Relaxed surfaces of Sc3IrOs2Ge2B (Amm2)

Miller indices refer to the conventional cell with roughly a = 3.3 Å, b = 11.9 Å, c = 6.9 Å. A slab's termination, or an adsorbate's site, needn't be the most stable one. Unless it was free, the lattice is the bulk crystal's, which may come from another functional.

A (011) slab (3 B, 6 Ge, 3 Ir, 6 Os and 9 Sc atoms), relaxed in r2SCAN with the first 13 atoms held:
27
Lattice="3.3214 0 0 0 6.8269 0 0 0 31.2434" pbc="T T F"
Ge 0 0.016 11.693
Sc 1.661 4.756 11.992
Sc 1.661 1.345 13.351
Ge 0 3.447 13.666
Os 0 6.055 14.238
B 1.661 0.058 15.589
Os 0 1.643 15.627
Sc 1.661 4.237 15.62
Ir 0 6.066 17.012
Ge 0 3.45 17.593
Sc 1.661 1.363 17.893
Sc 1.661 4.779 19.251
Ge 0 0.053 19.566
Ge 0 0.141 7.504
Sc 1.661 4.635 7.544
Os 0 2.561 8.431
Sc 1.661 0.741 9.68
B 1.661 3.408 9.703
Os 0 5.041 9.737
Ir 0 2.627 11.154
Os 0 2.648 20.095
B 1.661 3.453 21.467
Os 0 5.079 21.514
Sc 1.661 0.788 21.564
Ir 0 2.622 22.827
Sc 1.661 4.715 23.682
Ge 0 0.204 23.766

A (010) slab (3 B, 6 Ge, 3 Ir, 6 Os and 9 Sc atoms), relaxed in r2SCAN:
27
Lattice="3.3214 0 0 0 6.8066 0 0 0 31.295" pbc="T T F"
Ge 0 3.247 7.475
Sc 1.661 5.582 7.566
Os 0 0.836 8.426
B 1.661 0.075 9.745
Sc 1.661 2.672 9.679
Ir 0 5.174 9.738
Os 0 0.786 11.151
Ge 0 3.375 11.703
Sc 1.661 5.488 12.001
Sc 1.661 2.084 13.367
Ge 0 6.791 13.668
Os 0 4.191 14.254
Ir 0 1.789 15.647
B 1.661 3.435 15.647
Sc 1.661 6.013 15.647
Os 0 4.191 17.041
Ge 0 6.791 17.627
Sc 1.661 2.084 17.927
Sc 1.661 5.488 19.294
Ge 0 3.375 19.592
Os 0 0.786 20.144
B 1.661 0.075 21.55
Sc 1.661 2.672 21.616
Ir 0 5.174 21.557
Os 0 0.836 22.869
Sc 1.661 5.582 23.729
Ge 0 3.247 23.82

A (100) slab (4 B, 8 Ge, 4 Ir, 8 Os and 12 Sc atoms), relaxed in r2SCAN with the first 18 atoms held:
36
Lattice="6.8066 0 0 -3.4033 5.9181 0 0 0 26.525" pbc="T T F"
Ir 1.606 0 10.771
Os -0.793 1.393 10.771
Ge 3.415 1.979 10.771
Ge 0.011 3.94 10.771
Os 2.61 4.525 10.771
Sc 4.189 0 12.432
B 6.771 0 12.432
Sc 1.312 2.279 12.432
Sc -2.092 3.639 12.432
Ir 1.606 0 14.093
Os -0.793 1.393 14.093
Ge 3.415 1.979 14.093
Ge 0.011 3.94 14.093
Os 2.61 4.525 14.093
Sc 4.189 0 15.754
B 6.771 0 15.754
Sc 1.312 2.279 15.754
Sc -2.092 3.639 15.754
Ge 3.49 2.002 7.185
Ge 0.086 3.916 7.185
Ir 1.64 0 7.735
Os 5.963 1.404 7.712
Os 2.56 4.514 7.712
Sc 1.361 2.329 9.033
Sc -2.042 3.589 9.033
Sc 4.111 0 9.051
B 6.769 0 9.193
Ir 1.625 0 17.36
Os -0.787 1.394 17.37
Os 2.617 4.524 17.37
Ge 3.411 1.977 17.654
Ge 0.007 3.941 17.654
B 0.01 0 18.808
Sc 4.481 0 19.154
Sc 1.159 2.041 19.172
Sc 4.563 3.877 19.172

A (131) slab (5 B, 10 Ge, 5 Ir, 10 Os and 15 Sc atoms), relaxed in r2SCAN with the first 13 atoms held:
45
Lattice="7.5738 0 0 1.602 7.421 0 0 0 25.6842" pbc="T T F"
B 3.901 4.493 11.008
Os 2.491 6.304 11.093
Ge 4.671 0.463 12.211
Ge 7.729 2.928 12.218
Sc 2.052 1.047 12.484
Sc 7.697 5.611 12.485
Os 2.491 4.083 12.774
Ir 4.648 5.828 12.772
Sc 5.111 3.032 12.854
B 2.444 6.294 13.388
Os 7.007 0.684 13.473
Ge 3.214 2.264 14.591
Ge 6.273 4.729 14.598
Ge 4.743 6.776 7.44
Ge 1.602 4.319 7.469
Sc 6.472 4.711 7.634
Sc 3.113 2.075 7.679
Sc 1.996 7.03 7.805
Os 5.287 0.577 8.298
Ir 7.528 2.344 8.303
B 5.333 2.717 8.639
Os 3.94 4.506 8.73
Ge 7.8 6.034 9.671
Ge 1.662 1.074 9.778
Sc 1.6 3.762 10.135
Sc 5.161 6.627 10.115
Os 3.927 2.277 10.424
Ir 6.132 4.048 10.402
Sc 6.602 1.182 10.54
Sc 0.639 2.92 14.876
Sc 6.157 7.374 14.895
Ir 1.596 0.234 15.219
Os 8.603 5.877 15.181
Sc 3.648 4.859 15.338
B 6.927 0.677 15.677
Os 5.509 2.523 15.669
Os 5.523 0.287 17.305
Sc 3.135 1.789 17.281
Ir 7.686 2.032 17.288
Ge 1.754 4.099 17.332
Sc 6.73 4.663 17.311
Ge 4.801 6.539 17.464
Sc 2.072 6.777 17.622
B 5.603 2.394 17.866
Os 4.307 4.023 17.891

A (102) slab (5 B, 10 Ge, 5 Ir, 10 Os and 15 Sc atoms), relaxed in r2SCAN with the first 15 atoms held:
45
Lattice="7.592 0 0 -1.6345 7.4139 0 0 0 25.6711" pbc="T T F"
Sc 6.143 4.005 10.81
Sc 2.589 6.861 10.81
Ge 6.127 1.336 11.09
Ge -0.015 6.271 11.09
B 2.309 2.873 12.246
Ir 3.771 4.693 12.204
Sc 5.656 7.038 12.819
Os 2.328 0.674 12.905
Os 0.157 2.419 12.905
Sc 4.689 2.197 13.187
Sc 1.136 5.052 13.187
Ge 6.124 4.463 13.467
Ge 3.04 6.941 13.467
B 0.856 1.065 14.623
Ir 2.318 2.885 14.581
B 5.117 6.368 7.827
Ir 0.492 0.612 7.897
Sc 2.678 3.333 8.015
Ge 3.067 0.64 8.385
Sc 5.625 1.268 8.367
Ge -0.035 3.133 8.385
Os 5.211 4.27 8.394
Sc 0.027 5.766 8.367
Os 3.048 6.008 8.394
B 3.733 4.646 9.942
Ir 5.261 6.547 10.015
Sc 1.172 1.459 10.388
Os 3.782 2.457 10.501
Os 1.585 4.222 10.501
Sc 4.134 5.144 15.092
Os 6.269 0.617 15.26
Os -0.747 6.255 15.26
Sc 3.228 0.358 15.564
Sc -0.345 3.229 15.564
Ge 4.647 2.613 15.977
Ge 1.551 5.1 15.977
B 5.41 6.733 16.845
Ir 0.886 1.102 16.918
Os 5.376 4.619 17.4
Os 3.353 6.244 17.4
Sc 2.631 3.274 17.76
Sc 5.937 1.29 18.017
Sc -0.018 6.075 18.017
Ge 3.351 0.705 18.299
Ge -0.033 3.424 18.299

A (111) slab (4 B, 8 Ge, 4 Ir, 8 Os and 12 Sc atoms), relaxed in r2SCAN with the first 14 atoms held:
36
Lattice="6.8269 0 0 -3.3932 6.7711 0 0 0 26.1468" pbc="T T F"
Ge 3.417 1.539 10.978
B -0.018 4.1 11.442
Sc 2.63 4.073 11.458
Ge 3.421 6.591 11.946
Os 0.812 6.092 12.227
Sc 5.505 2.092 12.573
Os -1.603 4.882 12.908
Sc 2.088 0.909 13.239
Ir 0.801 3.674 13.588
Ge 3.417 3.168 13.873
B -0.018 5.729 14.337
Sc 2.63 5.702 14.352
Ge -0.013 1.449 14.84
Os 4.205 0.95 15.121
Sc -1.195 4.047 7.595
Ge -0.066 6.46 7.857
Ir 0.828 0.449 8.231
Sc 2.562 2.328 8.48
Ge 3.341 4.839 8.745
B 0.064 2.388 8.83
Os 0.783 4.416 9.367
Sc 5.393 0.414 9.547
Os -1.606 3.223 10.08
Sc -1.346 6.016 10.305
Ir 0.838 1.99 10.781
Sc -1.354 3.736 15.564
Os -1.638 6.528 15.79
Sc 1.987 2.673 16.095
Ir 0.782 5.275 16.462
B 3.432 0.525 17.064
Ge 3.374 4.817 17.124
Sc 6.035 0.585 17.332
Os 4.158 2.485 17.742
Ge -0.083 3.082 18.121
Os 1.908 1.459 18.285
Sc -1.188 5.608 18.362

A (120) slab (4 B, 8 Ge, 4 Ir, 8 Os and 12 Sc atoms), relaxed in r2SCAN with the first 14 atoms held:
36
Lattice="6.8066 0 0 -3.4033 6.7864 0 0 0 26.1532" pbc="T T F"
Os 6.014 0.411 11.028
Ge 0.011 6.687 11.315
B -0.035 2.438 11.795
Sc 4.189 2.438 11.795
Ge 3.415 4.977 12.275
Os -0.793 4.466 12.561
Sc 1.312 0.451 12.91
Ir 1.606 3.251 13.243
Sc 1.312 6.052 13.576
Os -0.793 2.037 13.925
Ge 3.415 1.526 14.211
B -0.035 4.064 14.691
Sc 4.189 4.064 14.691
Ge 3.415 6.602 15.171
Sc 1.187 2.501 7.788
Ir -1.871 6.67 7.855
Ge 0.074 5.017 8.037
Os 2.618 5.647 8.383
Sc 4.171 0.775 8.816
B -0.118 0.852 9.015
Ge 3.489 3.336 8.988
Os -0.771 2.852 9.69
Sc -2.01 5.476 10.06
Ir 1.651 1.61 10.353
Sc 1.345 4.405 10.573
Os -0.829 6.134 15.357
Sc 1.365 2.084 15.874
Ir 1.622 4.903 16.089
Sc 4.827 0.942 16.591
Os -0.774 3.698 16.769
B -0.113 5.743 17.313
Ge 3.494 3.236 17.477
Sc -2.573 5.796 17.634
Os 2.608 0.86 17.976
Ge 0.128 1.626 18.311
Sc 1.146 4.098 18.568

A (100) slab (8 B, 16 Ge, 8 Ir, 16 Os and 24 Sc atoms), relaxed in r2SCAN:
72
Lattice="6.8269 0 0 -0.0404 11.801 0 0 0 28.1858" pbc="T T F"
Sc 4.596 7.956 7.517
Sc 0.991 9.92 7.529
Sc 4.617 0.08 7.576
B 3.424 5.846 8.068
Ge 0.136 7.602 8.668
Ge 3.227 2.044 8.766
Ge 6.776 3.887 8.867
Ge 3.313 9.873 8.862
Os 2.583 7.334 9.234
Ir 5.924 10.338 9.189
Os 1.586 0.057 9.275
Os 6.098 1.398 9.303
Ir 2.575 4.49 9.313
Os 5.078 5.884 9.264
Sc 4.128 0.06 10.719
Sc 1.326 2.318 10.741
Sc 4.714 3.541 10.675
Sc 0.731 5.871 10.717
Sc 4.764 8.225 10.704
Sc 1.294 9.481 10.725
B 3.441 5.958 10.828
B 6.776 11.771 10.857
Os 1.611 0.002 12.442
Ge 6.771 3.919 12.431
Ir 2.583 4.488 12.441
Os 5.008 5.889 12.432
Os 2.579 7.288 12.413
Ge 3.375 9.832 12.414
Ir 5.986 10.397 12.433
Os 6 1.388 12.452
Ge 3.404 1.958 12.499
Ge -0.021 7.839 12.483
B 0.029 0.042 14.096
Sc 1.283 2.276 14.102
Sc 4.725 3.643 14.104
Sc 0.774 5.875 14.087
B 3.422 5.943 14.089
Sc 4.676 8.177 14.084
Sc 1.291 9.544 14.082
Sc 4.167 11.776 14.099
Ge 3.413 1.938 15.703
Os 5.004 5.903 15.744
Os 2.566 7.288 15.734
Ge 6.797 7.859 15.687
Ir 5.976 10.388 15.744
Os 6.013 1.388 15.773
Ge 6.809 3.931 15.772
Ir 2.593 4.497 15.753
Ge 3.338 9.819 15.755
Os 1.574 11.789 15.753
B 3.383 5.871 17.329
B 0.048 0.058 17.358
Sc 4.719 8.219 17.445
Sc 1.371 2.324 17.482
Sc 4.727 3.581 17.461
Sc 0.695 5.961 17.467
Sc 1.28 9.442 17.511
Sc 4.124 11.772 17.469
Os 4.979 5.957 18.911
Os 2.665 7.298 18.883
Ir 5.968 10.39 18.873
Os 1.644 11.784 18.922
Os 6.017 1.434 18.952
Ir 2.531 4.438 18.997
Ge 6.747 3.973 19.324
Ge 3.343 9.788 19.319
Ge 6.621 7.945 19.42
Ge 3.57 1.702 19.518
B -0.01 11.746 20.118
Sc 1.183 5.98 20.609
Sc 1.203 2.056 20.669
Sc 4.425 4.02 20.657
